Relaxed surfaces of Nb2ZrMnFe4 (R3m)

Miller indices refer to the conventional cell with roughly a = 9.9 Å, c = 12.3 Å. A slab's termination, or an adsorbate's site, needn't be the most stable one. Unless it was free, the lattice is the bulk crystal's, which may come from another functional.

A (10-11) slab (24 Fe, 6 Mn, 12 Nb and 6 Zr atoms, net moment 59.7 μB), relaxed in r2SCAN with the first 18 atoms held:
48
Lattice="7.05 0 0 -0.1067 7.0492 0 0 0 28.2064" pbc="T T F"
Nb 6.017 1.017 11.855
Nb 2.543 4.439 11.866
Fe 1.692 0.102 12.77
Fe 3.411 1.867 12.78
Fe 5.128 3.611 12.78
Fe 6.867 5.356 12.77
Zr 0.749 2.813 13.658
Zr 4.142 6.258 13.658
Nb 6.936 0.112 14.548
Fe 5.115 1.906 14.56
Mn 3.359 3.636 14.573
Fe 1.585 5.383 14.565
Nb 2.551 1.071 15.493
Nb 5.911 4.482 15.493
Fe 5.115 0.15 16.341
Fe 6.87 1.932 16.341
Fe 1.575 3.664 16.329
Fe 3.304 5.419 16.329
Nb 7.022 0.028 7.423
Mn 3.446 3.55 7.458
Fe 5.198 1.825 7.702
Fe 1.557 5.411 7.737
Nb 2.696 0.962 8.54
Nb 6.022 4.339 8.54
Fe -0.021 1.776 9.249
Fe 5.167 7.043 9.249
Fe 1.668 3.554 9.271
Fe 3.415 5.328 9.271
Nb 4.327 2.682 10.184
Zr 0.733 6.222 10.229
Mn 3.478 0.089 11.015
Fe 1.672 1.843 11.046
Mn 6.907 3.57 11.015
Fe 5.126 5.35 11.046
Nb 4.229 2.779 17.162
Zr 0.649 6.305 17.268
Mn 3.347 0.17 18.078
Fe 1.564 1.947 18.054
Mn 6.824 3.7 18.078
Fe 5.02 5.456 18.054
Nb 5.922 1.111 18.846
Nb 2.464 4.517 18.84
Fe 1.509 0.247 19.797
Fe 3.289 2.003 19.757
Fe 4.99 3.73 19.757
Fe 6.719 5.537 19.797
Zr 0.616 2.878 20.536
Zr 4.075 6.39 20.536

A (10-11) slab (48 Fe, 12 Mn, 24 Nb and 12 Zr atoms, net moment 122.2 μB), relaxed in r2SCAN with the first 44 atoms held:
96
Lattice="7.05 0 0 0.2135 14.0983 0 0 0 29.0967" pbc="T T F"
Mn 3.584 0.084 11.913
Fe 5.368 1.841 11.915
Mn 0.138 3.583 11.913
Fe 1.922 5.34 11.915
Mn 3.691 7.133 11.913
Fe 5.475 8.89 11.915
Mn 0.245 10.632 11.913
Fe 2.029 12.389 11.915
Nb 1.033 1.017 12.746
Nb 1.139 8.066 12.746
Nb 4.507 4.439 12.757
Nb 4.613 11.488 12.757
Fe 5.358 0.102 13.66
Fe 3.639 1.867 13.67
Fe 1.922 3.611 13.67
Fe 0.183 5.356 13.66
Fe 5.465 7.151 13.66
Fe 3.746 8.916 13.67
Fe 2.029 10.66 13.67
Fe 0.29 12.405 13.66
Zr 6.301 2.813 14.548
Zr 2.908 6.258 14.548
Zr 6.408 9.862 14.548
Zr 3.015 13.307 14.548
Nb 0.114 0.112 15.439
Nb 0.221 7.161 15.439
Fe 1.935 1.906 15.45
Mn 3.691 3.636 15.463
Fe 5.465 5.383 15.455
Fe 2.041 8.955 15.45
Mn 3.798 10.685 15.463
Fe 5.572 12.432 15.455
Nb 4.499 1.071 16.384
Nb 1.139 4.482 16.384
Nb 4.606 8.121 16.384
Nb 1.246 11.531 16.384
Fe 1.935 0.15 17.232
Fe 0.18 1.932 17.232
Fe 5.475 3.664 17.22
Fe 3.746 5.419 17.22
Fe 2.041 7.199 17.232
Fe 0.286 8.981 17.232
Fe 5.582 10.713 17.22
Fe 3.853 12.468 17.22
Zr 6.234 2.883 7.718
Zr 3.018 6.187 7.716
Nb 0.033 0.006 8.299
Nb 7.138 7.028 8.251
Mn 3.679 10.566 8.34
Mn 3.592 3.517 8.388
Fe 1.953 8.797 8.516
Fe 1.79 1.851 8.56
Fe 5.425 5.321 8.59
Fe 5.532 12.43 8.568
Nb 4.416 0.959 9.372
Nb 1.078 4.482 9.392
Nb 1.118 11.368 9.41
Nb 4.553 8.075 9.455
Fe 1.796 -0.001 10.147
Fe 0.153 8.848 10.145
Fe 5.49 10.621 10.149
Fe 3.731 12.369 10.143
Fe 0.049 1.785 10.181
Fe 5.366 3.552 10.214
Fe 3.647 5.32 10.217
Fe 1.902 7.084 10.173
Nb 2.716 2.688 11.034
Zr 6.32 6.226 11.102
Nb 2.84 9.728 11.054
Zr 6.423 13.27 11.097
Nb 2.81 2.775 18.037
Nb 2.947 9.839 18.045
Zr 6.501 13.356 18.145
Zr 6.4 6.305 18.161
Fe 2.124 12.512 18.944
Mn 3.688 0.171 18.965
Fe 5.448 1.944 18.958
Fe 2.031 5.41 18.964
Mn 3.808 7.196 19.021
Fe 5.6 8.994 18.957
Mn 0.344 10.746 18.957
Mn 0.183 3.71 19.056
Nb 1.084 1.125 19.731
Nb 4.582 4.526 19.748
Nb 1.291 8.17 19.726
Nb 4.704 11.582 19.724
Fe 3.693 1.968 20.636
Fe 2.069 3.656 20.642
Fe 2.165 10.777 20.643
Fe 5.512 0.226 20.699
Fe 0.42 5.681 20.675
Fe 5.689 7.315 20.691
Fe 3.901 9.083 20.668
Fe 0.401 12.57 20.671
Zr 6.58 9.929 21.42
Zr 3.044 13.424 21.415

A (01-12) slab (36 Fe, 9 Mn, 18 Nb and 9 Zr atoms, net moment 90.8 μB), relaxed in r2SCAN with the first 24 atoms held:
72
Lattice="7.05 0 0 0 9.8944 0 0 0 28.8733" pbc="T T F"
Nb 2.436 4.947 12.522
Fe 5.009 1.251 12.607
Zr 0.642 2.53 12.621
Fe 5.021 3.715 12.572
Fe 5.021 6.179 12.572
Zr 0.642 7.365 12.621
Fe 5.009 8.644 12.607
Nb 2.444 0 12.668
Mn 3.252 2.456 13.849
Fe 6.76 4.947 13.809
Mn 3.252 7.439 13.849
Fe 6.764 0 13.876
Nb 4.109 0 15.083
Fe 1.468 1.224 15.101
Nb 5.804 2.394 15.098
Fe 1.478 3.687 15.088
Zr 4.035 4.947 15.074
Fe 1.478 6.207 15.088
Nb 5.804 7.501 15.098
Fe 1.468 8.671 15.101
Mn 6.698 0 16.341
Nb 6.723 4.947 16.343
Fe 3.197 2.456 16.352
Fe 3.197 7.439 16.352
Zr 0.719 2.514 7.598
Zr 0.719 7.38 7.598
Fe 5.194 1.263 7.687
Fe 5.174 3.72 7.708
Fe 5.174 6.174 7.708
Fe 5.194 8.631 7.687
Nb 2.488 0 7.763
Nb 2.614 4.947 7.899
Fe 6.981 0 8.692
Mn 3.317 2.486 8.747
Mn 3.317 7.408 8.747
Fe 6.931 4.947 8.804
Zr 4.166 0 10.091
Fe 1.577 1.278 10.058
Nb 5.918 2.554 10.086
Fe 1.564 3.716 10.099
Nb 4.223 4.947 10.119
Fe 1.564 6.178 10.099
Nb 5.918 7.341 10.086
Fe 1.577 8.616 10.058
Nb 6.839 0 11.31
Fe 3.304 2.486 11.332
Mn 6.805 4.947 11.32
Fe 3.304 7.409 11.332
Nb 2.351 0 17.571
Fe 4.926 1.225 17.6
Zr 0.552 2.406 17.609
Fe 4.901 3.689 17.61
Nb 2.319 4.947 17.643
Fe 4.901 6.205 17.61
Zr 0.552 7.489 17.609
Fe 4.926 8.669 17.6
Fe 6.672 0 18.877
Mn 3.132 2.462 18.862
Fe 6.634 4.947 18.933
Mn 3.132 7.432 18.862
Nb 5.743 2.497 19.986
Nb 3.911 4.947 19.977
Nb 5.743 7.397 19.986
Zr 3.938 0 20.145
Fe 1.362 1.281 20.131
Fe 1.321 3.718 20.119
Fe 1.321 6.176 20.119
Fe 1.362 8.613 20.131
Nb 6.654 0 21.307
Fe 3.379 2.665 21.269
Fe 3.379 7.229 21.269
Mn 6.303 4.947 21.456

A (02-21) slab (36 Fe, 9 Mn, 18 Nb and 9 Zr atoms, net moment 96.3 μB), relaxed in r2SCAN with the first 24 atoms held:
72
Lattice="10.0453 0 0 -5.1725 8.6113 0 0 0 25.6956" pbc="T T F"
Zr -1.44 6.499 11.549
Zr 1.201 2.227 11.641
Nb 6.217 2.166 11.599
Zr 3.582 6.435 11.641
Fe 3.724 0.756 12.114
Fe 8.711 0.755 12.136
Fe 1.133 5.043 12.079
Fe 6.142 5.03 12.114
Nb -1.45 3.571 12.584
Nb 3.72 3.58 12.591
Nb 1.066 8.015 12.584
Nb -3.957 7.924 12.715
Fe -0.094 1.459 14.146
Mn 2.41 1.458 14.145
Fe 4.929 1.48 14.117
Mn 7.433 1.478 14.116
Fe 1.133 3.595 14.141
Fe 6.142 3.624 14.117
Fe -2.716 5.784 14.138
Nb -0.16 5.775 14.131
Fe 2.374 5.788 14.141
Mn 4.864 5.795 14.145
Fe 3.574 7.94 14.146
Fe -1.484 7.961 14.138
Zr 8.647 0.791 7.561
Zr 3.761 0.738 7.663
Zr 6.177 5.007 7.663
Nb 1.168 5.023 7.83
Fe -1.27 3.615 8.049
Fe 3.718 3.581 8.041
Fe -3.775 7.821 7.983
Fe 1.12 7.839 8.049
Nb 1.201 2.297 8.64
Nb -1.334 6.439 8.642
Nb 3.522 6.399 8.64
Nb 6.205 2.173 8.77
Nb 10.023 0.013 10.002
Fe 2.531 0.027 10.055
Mn 4.996 0.024 10.076
Fe 7.469 0.027 10.08
Fe 3.711 2.173 10.089
Fe 8.695 2.195 10.08
Fe -0.1 4.317 10.1
Mn 2.419 4.316 10.088
Fe 4.921 4.311 10.089
Mn 7.425 4.316 10.076
Fe 6.153 6.428 10.055
Fe 1.121 6.474 10.1
Zr 3.623 3.634 15.618
Nb -3.983 7.938 15.643
Zr -1.424 3.576 15.674
Zr 1.074 7.99 15.674
Fe 1.111 2.209 16.132
Fe 6.1 2.232 16.131
Fe 3.552 6.521 16.132
Fe -1.517 6.543 16.168
Nb 3.615 0.721 16.719
Nb 6.117 5.141 16.719
Nb 8.72 0.75 16.76
Nb 1.094 5.065 16.857
Fe 1.16 0.742 17.962
Fe 6.146 0.761 18.033
Fe 2.394 2.873 17.999
Fe 7.386 2.951 18.033
Fe -1.456 5.058 18.009
Fe 3.643 5.079 17.999
Fe 4.834 7.235 17.962
Fe -0.213 7.255 18.009
Mn -0.153 2.91 18.317
Nb 4.919 2.901 18.333
Mn -2.739 7.234 18.335
Mn 2.299 7.244 18.317

A (0001) slab (36 Fe, 9 Mn, 18 Nb and 9 Zr atoms, net moment 99 μB), relaxed in r2SCAN with the first 24 atoms held:
72
Lattice="9.8944 0 0 -4.9472 8.5688 0 0 0 25.8849" pbc="T T F"
Fe 3.715 0.732 11.648
Fe 6.179 0.732 11.648
Fe 2.491 2.852 11.648
Fe 7.403 2.852 11.648
Fe -1.26 4.985 11.631
Fe 1.26 4.985 11.631
Fe 3.723 4.985 11.648
Fe 6.171 4.985 11.648
Fe 0 7.167 11.631
Fe 1.251 0.722 11.684
Fe 8.644 0.722 11.684
Fe 4.947 7.125 11.684
Nb 4.947 2.856 13.122
Nb 0 2.764 13.236
Nb -2.553 7.187 13.236
Nb 2.553 7.187 13.236
Mn 2.456 1.418 13.719
Mn 7.439 1.418 13.719
Nb 0 5.713 13.707
Mn 4.947 5.733 13.719
Nb 0 0 14.217
Zr 4.947 0.065 14.253
Zr 2.53 4.252 14.253
Zr 7.365 4.252 14.253
Fe 0 1.494 7.474
Fe -3.653 7.822 7.474
Fe 3.653 7.822 7.474
Fe 4.947 1.452 7.595
Fe -1.225 3.569 7.623
Fe 1.225 3.569 7.623
Fe 3.731 3.558 7.595
Fe 6.163 3.558 7.595
Fe -2.469 5.723 7.623
Fe 2.469 5.723 7.623
Fe -1.244 7.845 7.623
Fe 1.244 7.845 7.623
Nb 2.55 1.472 9.007
Nb 7.344 1.472 9.007
Nb 4.947 5.624 9.007
Nb 0 5.713 8.953
Nb 0 0 9.513
Mn 4.947 0.049 9.607
Mn 2.516 4.26 9.607
Mn 7.378 4.26 9.607
Zr 0 2.913 10.138
Nb 4.947 2.856 10.113
Zr -2.424 7.112 10.138
Zr 2.424 7.112 10.138
Fe -1.235 2.142 15.801
Fe 1.235 2.142 15.801
Fe 3.71 2.142 15.825
Fe 6.185 2.142 15.825
Fe 0 4.259 15.818
Fe 4.947 4.285 15.825
Fe -3.71 6.428 15.801
Fe -1.259 6.439 15.818
Fe 1.259 6.439 15.818
Fe 3.71 6.428 15.801
Fe -2.475 8.567 15.801
Fe 2.475 8.567 15.801
Nb 0 0 17.162
Nb 4.947 0.001 17.244
Nb 2.475 4.284 17.244
Nb 7.42 4.284 17.244
Mn 0 2.893 18.015
Mn -2.442 7.123 18.015
Mn 2.442 7.123 18.015
Nb 4.947 2.856 18.122
Nb 0 5.713 18.05
Zr 2.428 1.402 18.289
Zr 7.467 1.402 18.289
Zr 4.947 5.765 18.289

A (11-20) slab (36 Fe, 9 Mn, 18 Nb and 9 Zr atoms, net moment 93.4 μB), relaxed in r2SCAN with the first 24 atoms held:
72
Lattice="7.05 0 0 0.2135 10.0431 0 0 0 28.7077" pbc="T T F"
Nb 1.139 8.808 12.447
Fe 3.533 0.019 12.509
Zr 6.194 1.309 12.471
Mn 3.584 2.537 12.545
Fe 3.639 5.04 12.545
Mn 3.691 7.558 12.509
Nb 1.033 3.786 12.607
Zr 6.301 6.331 12.583
Fe 5.465 8.798 13.741
Fe 1.828 1.295 13.75
Fe 5.368 3.79 13.777
Fe 1.922 6.282 13.769
Nb 0.007 0.01 15.001
Nb 4.392 1.356 15.001
Fe 0.073 2.565 15.001
Nb 2.728 3.771 15.001
Mn 0.138 5.029 15.001
Nb 4.507 6.231 15.001
Fe 0.183 7.519 15.001
Zr 2.908 8.784 15.001
Fe 5.368 3.79 16.224
Fe 1.922 6.282 16.233
Fe 1.828 1.295 16.251
Fe 5.465 8.798 16.261
Mn 3.569 2.542 7.433
Zr 6.309 6.384 7.537
Mn 3.698 7.609 7.464
Zr 6.241 1.212 7.616
Nb 1.047 3.795 7.759
Fe 3.673 5.091 7.769
Fe 3.546 0.057 7.857
Nb 1.234 8.852 7.915
Fe 5.416 3.715 8.714
Fe 1.759 1.319 8.797
Fe 1.923 6.383 8.761
Fe 5.532 8.785 8.812
Nb 4.433 1.204 10.047
Nb 7.15 5.05 10.022
Nb 4.504 6.388 10.031
Mn 0.016 0.02 10.076
Fe 7.096 2.487 10.057
Zr 2.822 3.768 10.078
Fe 0.179 7.598 10.074
Nb 2.851 8.796 10.086
Fe 1.811 1.272 11.3
Fe 5.362 3.778 11.318
Fe 1.928 6.312 11.321
Fe 5.481 8.813 11.294
Nb 1.026 3.8 17.447
Zr 6.32 6.304 17.429
Fe 3.534 0.026 17.456
Zr 6.204 1.312 17.516
Mn 3.595 2.552 17.47
Fe 3.632 5.036 17.469
Mn 3.677 7.543 17.47
Nb 1.127 8.806 17.515
Fe 1.808 1.286 18.71
Fe 5.406 3.794 18.725
Fe 1.879 6.289 18.729
Fe 5.476 8.796 18.712
Nb 4.449 1.231 19.838
Nb 4.541 6.341 19.821
Nb 2.786 8.818 19.787
Fe 7.199 7.591 19.944
Fe 0.114 2.52 19.952
Zr 2.739 3.809 19.969
Mn 7.04 0.027 20.065
Nb 7.106 5.091 20.173
Fe 5.095 8.706 21.047
Fe 2.14 1.214 21.054
Fe 5.2 3.444 21.116
Fe 2.249 6.576 21.105

A (12-32) slab (48 Fe, 12 Mn, 24 Nb and 12 Zr atoms, net moment 125.6 μB), relaxed in r2SCAN with the first 36 atoms held:
96
Lattice="10.0453 0 0 0.1498 12.1482 0 0 0 25.7873" pbc="T T F"
Mn 0.158 8.137 11.121
Fe 2.648 8.133 11.114
Nb 5.183 8.123 11.101
Fe 7.738 8.129 11.11
Nb 1.45 2.531 11.778
Nb 6.326 2.537 11.787
Fe 3.903 4.064 11.821
Fe 8.912 4.088 11.792
Zr 6.463 5.546 11.843
Zr 1.44 5.637 11.778
Fe 1.449 10.159 11.837
Fe 6.506 10.182 11.836
Fe 0.094 0.02 12.547
Mn 2.612 0.048 12.524
Fe 5.116 0.049 12.526
Mn 7.635 0.019 12.545
Fe 3.903 2.071 13.241
Fe 8.912 2.036 13.254
Nb 8.98 6.722 13.259
Fe 6.506 8.145 13.287
Fe 1.449 8.153 13.266
Zr 3.971 9.697 13.311
Nb 9.001 9.655 13.251
Nb 3.957 6.591 13.352
Nb 0.16 4.093 13.971
Fe 2.716 4.1 13.98
Mn 5.181 4.108 13.991
Fe 7.671 4.103 13.985
Zr 6.463 1.608 14.649
Nb 6.622 10.65 14.648
Fe 8.926 0.035 14.691
Fe 3.889 0.058 14.662
Zr 1.44 1.516 14.714
Fe 6.472 6.13 14.707
Fe 1.484 6.152 14.706
Nb 1.453 10.656 14.657
Fe 1.264 4.125 7.542
Fe 6.265 4.103 7.536
Nb 8.808 2.832 7.712
Nb 8.86 5.477 7.747
Zr 3.86 5.625 7.653
Fe 3.815 10.084 7.671
Fe 8.898 10.119 7.693
Nb 3.733 2.536 7.862
Nb 0.108 0.133 8.025
Mn 5.067 0.047 8.111
Fe 7.645 0.066 8.35
Fe 2.76 12.123 8.39
Zr 6.443 9.662 8.836
Fe 1.307 2.064 8.949
Fe 3.818 8.058 8.899
Fe 8.916 8.063 8.904
Zr 1.42 9.574 8.949
Fe 6.329 2.067 8.961
Nb 1.292 6.505 9.022
Nb 6.521 6.481 9.006
Fe 0.108 4.067 9.727
Mn 2.615 4.054 9.682
Fe 5.114 4.061 9.698
Mn 7.61 4.062 9.717
Fe 1.276 0.019 10.389
Fe 6.325 0.026 10.376
Nb 3.839 1.541 10.425
Zr 8.869 1.556 10.447
Fe 3.885 6.059 10.365
Fe 8.919 6.096 10.4
Nb 8.982 10.627 10.442
Nb 3.959 10.755 10.382
Fe 0.242 8.186 15.39
Mn 2.75 8.181 15.411
Fe 5.263 8.164 15.395
Mn 7.783 8.178 15.411
Nb 3.972 5.615 16.037
Fe 1.534 4.1 16.139
Fe 6.512 4.102 16.097
Zr 8.964 5.673 16.147
Fe 9.071 10.179 16.121
Nb 3.956 2.624 16.218
Fe 4.076 10.163 16.156
Nb 8.966 2.535 16.335
Fe 2.591 0.02 16.712
Fe 7.598 0.019 16.692
Mn 0.121 0.064 16.95
Nb 5.073 0.072 17.017
Nb 1.563 6.633 17.263
Nb 6.436 6.624 17.308
Fe 1.581 2.106 17.504
Fe 6.502 2.159 17.472
Fe 4.099 7.982 17.511
Zr 6.656 9.611 17.549
Zr 1.614 9.686 17.542
Fe 9.162 8.105 17.557
Fe 5.27 4.239 18.008
Fe 0.274 4.178 18.051
Mn 2.782 4.31 18.334
Mn 7.767 4.243 18.37

A (10-14) slab (48 Fe, 12 Mn, 24 Nb and 12 Zr atoms, net moment 128.8 μB), relaxed in r2SCAN with the first 36 atoms held:
96
Lattice="9.8944 0 0 0 12.1491 0 0 0 25.9651" pbc="T T F"
Mn 0 0.113 11.148
Nb 4.947 0.128 11.129
Zr 2.417 1.688 11.147
Zr 7.477 1.688 11.147
Fe 2.491 6.209 11.135
Fe 7.403 6.209 11.135
Nb 2.394 10.731 11.188
Nb 7.501 10.731 11.188
Fe 1.26 4.197 11.845
Fe 8.634 4.197 11.845
Fe 3.723 4.203 11.86
Fe 6.171 4.203 11.86
Nb 4.947 6.706 12.522
Fe 0 2.145 12.587
Fe 4.947 2.203 12.621
Nb 0 6.832 12.598
Mn 2.456 8.262 12.595
Mn 7.439 8.262 12.595
Zr 4.947 9.716 12.637
Nb 0 9.765 12.581
Fe 1.232 0.145 13.328
Fe 8.662 0.145 13.328
Fe 3.697 0.166 13.358
Fe 6.198 0.166 13.358
Nb 0 4.219 14.043
Fe 2.456 10.3 14.049
Fe 7.439 10.3 14.049
Nb 2.553 2.673 14.102
Nb 7.341 2.673 14.102
Mn 4.947 4.204 14.062
Zr 2.53 5.779 14.061
Zr 7.365 5.779 14.061
Fe 1.224 8.294 14.774
Fe 3.687 8.288 14.759
Fe 6.207 8.288 14.759
Fe 8.671 8.294 14.774
Fe 1.261 4.281 7.641
Fe 3.718 4.334 7.65
Fe 6.176 4.334 7.65
Fe 8.633 4.281 7.641
Nb 0 7.906 8.063
Mn 4.947 8.026 8.088
Fe 2.474 2.145 8.217
Fe 7.421 2.145 8.217
Zr 2.453 9.785 8.255
Zr 7.441 9.785 8.255
Nb 2.462 6.687 8.499
Nb 7.433 6.687 8.499
Fe 3.652 0.117 8.93
Fe 6.242 0.117 8.93
Fe 1.274 0.112 9.001
Fe 8.62 0.112 9.001
Nb 0 2.556 9.501
Nb 4.947 2.675 9.537
Fe 4.947 10.205 9.616
Mn 2.509 4.161 9.7
Mn 7.386 4.161 9.7
Nb 4.947 5.7 9.746
Fe 0 10.229 9.655
Zr 0 5.608 9.809
Fe 1.229 8.238 10.41
Fe 3.71 8.245 10.391
Fe 6.184 8.245 10.391
Fe 8.665 8.238 10.41
Nb 4.947 1.702 15.438
Nb 0 10.78 15.441
Mn 2.467 0.185 15.515
Mn 7.427 0.185 15.515
Zr 0 1.633 15.484
Fe 0 6.302 15.512
Fe 4.947 6.272 15.517
Nb 4.947 10.869 15.508
Fe 1.266 4.249 16.236
Fe 8.629 4.249 16.236
Fe 3.711 4.264 16.226
Fe 6.184 4.264 16.226
Nb 2.412 6.713 16.891
Nb 7.483 6.713 16.891
Fe 2.475 2.268 16.953
Fe 7.419 2.268 16.953
Zr 2.434 9.885 17.027
Zr 7.46 9.885 17.027
Mn 0 8.307 17.102
Nb 4.947 8.304 17.126
Fe 3.758 0.278 17.609
Fe 6.136 0.278 17.609
Fe 1.203 0.281 17.67
Fe 8.691 0.281 17.67
Nb 4.947 2.791 18.103
Nb 0 5.711 18.147
Nb 0 2.869 18.193
Zr 4.947 5.789 18.349
Fe 0 10.499 18.309
Fe 4.947 10.518 18.346
Mn 2.443 4.346 18.553
Mn 7.451 4.346 18.553

A (10-10) slab (48 Fe, 12 Mn, 24 Nb and 12 Zr atoms, net moment 124.1 μB), relaxed in r2SCAN with the first 36 atoms held:
96
Lattice="9.8944 0 0 0 12.3944 0 0 0 25.768" pbc="T T F"
Zr 2.53 4.691 11.03
Zr 7.365 4.691 11.03
Fe 0 6.252 11.047
Mn 2.492 0.025 11.052
Mn 7.403 0.025 11.052
Fe 4.947 6.2 11.089
Nb 2.394 7.805 11.109
Nb 7.501 7.805 11.109
Fe 1.26 2.069 11.763
Fe 3.723 2.085 11.763
Fe 6.171 2.085 11.763
Fe 8.634 2.069 11.763
Nb 4.947 11.936 12.398
Nb 0 4.144 12.491
Mn 4.947 4.156 12.511
Nb 0 8.786 12.491
Fe 2.456 10.348 12.486
Fe 7.439 10.348 12.486
Nb 0 11.822 12.491
Zr 4.947 8.822 12.555
Fe 3.715 6.217 13.222
Fe 6.179 6.217 13.222
Fe 1.251 6.252 13.213
Fe 8.644 6.252 13.213
Zr 2.417 0.559 13.886
Zr 7.477 0.559 13.886
Fe 0 2.069 13.945
Fe 4.947 2.121 13.903
Mn 2.456 8.288 13.908
Mn 7.439 8.288 13.908
Nb 2.553 3.673 13.965
Nb 7.341 3.673 13.965
Fe 1.224 10.348 14.62
Fe 3.687 10.332 14.619
Fe 6.207 10.332 14.619
Fe 8.671 10.348 14.62
Fe 3.724 1.829 7.695
Fe 6.171 1.829 7.695
Fe 1.252 1.887 7.651
Fe 8.643 1.887 7.651
Mn 2.489 4.165 8.047
Mn 7.406 4.165 8.047
Zr 2.241 8.828 8.167
Zr 7.654 8.828 8.167
Fe 0 10.528 8.241
Fe 4.947 10.705 8.233
Nb 2.509 11.89 8.456
Nb 7.385 11.89 8.456
Fe 1.273 6.239 9.022
Fe 3.649 6.215 8.997
Fe 6.245 6.215 8.997
Fe 8.621 6.239 9.022
Nb 0 3.676 9.407
Nb 4.947 3.628 9.484
Nb 4.947 8.31 9.492
Zr 0 0.542 9.704
Nb 4.947 0.549 9.73
Fe 2.485 2.115 9.654
Fe 7.409 2.115 9.654
Mn 0 8.314 9.678
Fe 1.23 10.34 10.384
Fe 3.693 10.337 10.35
Fe 6.202 10.337 10.35
Fe 8.665 10.34 10.384
Mn 0 0.008 15.345
Nb 4.947 4.681 15.302
Fe 2.481 6.23 15.345
Fe 7.413 6.23 15.345
Nb 4.947 7.719 15.343
Nb 0 7.851 15.317
Nb 4.947 0.015 15.394
Zr 0 4.726 15.385
Fe 1.241 2.091 16.023
Fe 8.653 2.091 16.023
Fe 3.698 2.127 16.06
Fe 6.196 2.127 16.06
Nb 2.365 12.006 16.731
Nb 7.529 12.006 16.731
Mn 2.459 4.164 16.809
Mn 7.435 4.164 16.809
Zr 2.507 8.821 16.769
Zr 7.387 8.821 16.769
Fe 0 10.334 16.807
Fe 4.947 10.328 16.803
Fe 3.763 6.206 17.409
Fe 6.131 6.206 17.409
Fe 1.228 6.281 17.455
Fe 8.666 6.281 17.455
Nb 4.947 3.537 17.898
Nb 0 0.523 17.952
Nb 0 3.428 18.007
Fe 2.438 1.965 18.192
Fe 7.456 1.965 18.192
Nb 0 8.332 18.227
Zr 4.947 0.498 18.258
Mn 4.947 8.315 18.282

A (11-23) slab (48 Fe, 12 Mn, 24 Nb and 12 Zr atoms, net moment 125.9 μB), relaxed in r2SCAN with the first 36 atoms held:
96
Lattice="7.05 0 0 -0.1067 15.6681 0 0 0 27.9925" pbc="T T F"
Fe 5.021 0.104 11.771
Fe 6.764 4.041 11.816
Fe 1.478 7.922 11.782
Fe 3.197 11.88 11.776
Nb 2.33 14.588 12.118
Nb 5.804 6.7 12.205
Mn 3.252 1.706 12.576
Fe 1.468 5.593 12.584
Nb 6.723 9.518 12.567
Fe 4.915 13.438 12.561
Nb 4.109 4.427 12.959
Zr 0.536 12.33 12.986
Fe 6.653 15.001 13.337
Fe 1.468 3.274 13.368
Fe 3.197 7.16 13.373
Fe 4.902 11.114 13.384
Nb 5.804 2.165 13.74
Nb 2.338 9.949 13.842
Fe 1.478 0.936 14.145
Mn 6.698 4.831 14.15
Fe 4.902 8.745 14.185
Mn 3.145 12.653 14.173
Zr 3.928 15.407 14.536
Zr 0.536 7.538 14.608
Fe 3.197 2.508 14.947
Fe 4.915 6.399 14.942
Fe 6.657 10.336 14.987
Fe 1.371 14.217 14.953
Nb 2.33 5.216 15.289
Nb 5.697 12.995 15.377
Nb 6.723 0.145 15.738
Fe 4.915 4.065 15.732
Mn 3.145 8.001 15.747
Fe 1.361 11.888 15.755
Nb 4.002 10.723 16.13
Zr 0.536 2.958 16.158
Mn 3.439 15.621 7.786
Fe 1.743 3.971 7.903
Nb 2.222 13.104 7.871
Fe 5.049 11.903 8.003
Zr 4.116 2.837 8.209
Zr 0.551 10.659 8.292
Fe 1.649 1.59 8.627
Fe 6.711 13.432 8.642
Fe 3.278 5.567 8.663
Fe 5.014 9.527 8.686
Nb 5.933 0.458 9.205
Nb 2.469 8.258 9.181
Nb 6.831 3.167 9.297
Mn 3.193 11.059 9.335
Fe 1.461 14.987 9.411
Fe 5.034 7.164 9.48
Zr 0.592 5.989 9.761
Nb 4.102 13.795 9.846
Fe 6.828 8.683 10.079
Fe 3.321 0.87 10.197
Fe 5 4.79 10.218
Fe 1.43 12.634 10.241
Nb 5.799 11.529 10.606
Nb 2.414 3.637 10.677
Fe 5.016 2.458 10.997
Mn 3.235 6.348 11.019
Fe 1.465 10.309 10.956
Mn 6.697 14.207 10.991
Zr 0.652 1.269 11.446
Zr 4.057 9.134 11.411
Fe 4.891 1.736 16.512
Fe 1.353 9.562 16.522
Fe 6.63 5.678 16.571
Fe 3.096 13.46 16.567
Nb 5.722 8.423 16.926
Nb 2.333 0.56 16.992
Mn 3.109 3.307 17.31
Mn 6.623 11.111 17.323
Fe 4.762 15.035 17.348
Fe 1.314 7.255 17.368
Zr 0.456 13.804 17.741
Zr 3.883 6.095 17.773
Fe 1.359 4.867 18.115
Fe 3.102 8.859 18.1
Fe 4.834 12.689 18.127
Fe 6.605 1.012 18.153
Nb 2.252 11.465 18.312
Nb 5.679 3.641 18.363
Fe 1.307 2.576 18.916
Fe 4.842 10.369 18.851
Nb 6.601 6.34 19.047
Mn 2.99 14.225 19.091
Nb 3.873 1.357 19.156
Zr 0.466 9.228 19.257
Fe 1.246 0.291 19.614
Fe 4.868 8.118 19.559
Fe 6.64 11.98 19.628
Fe 3.36 3.962 19.655
Nb 5.573 14.903 19.747
Mn 6.303 1.958 20.527
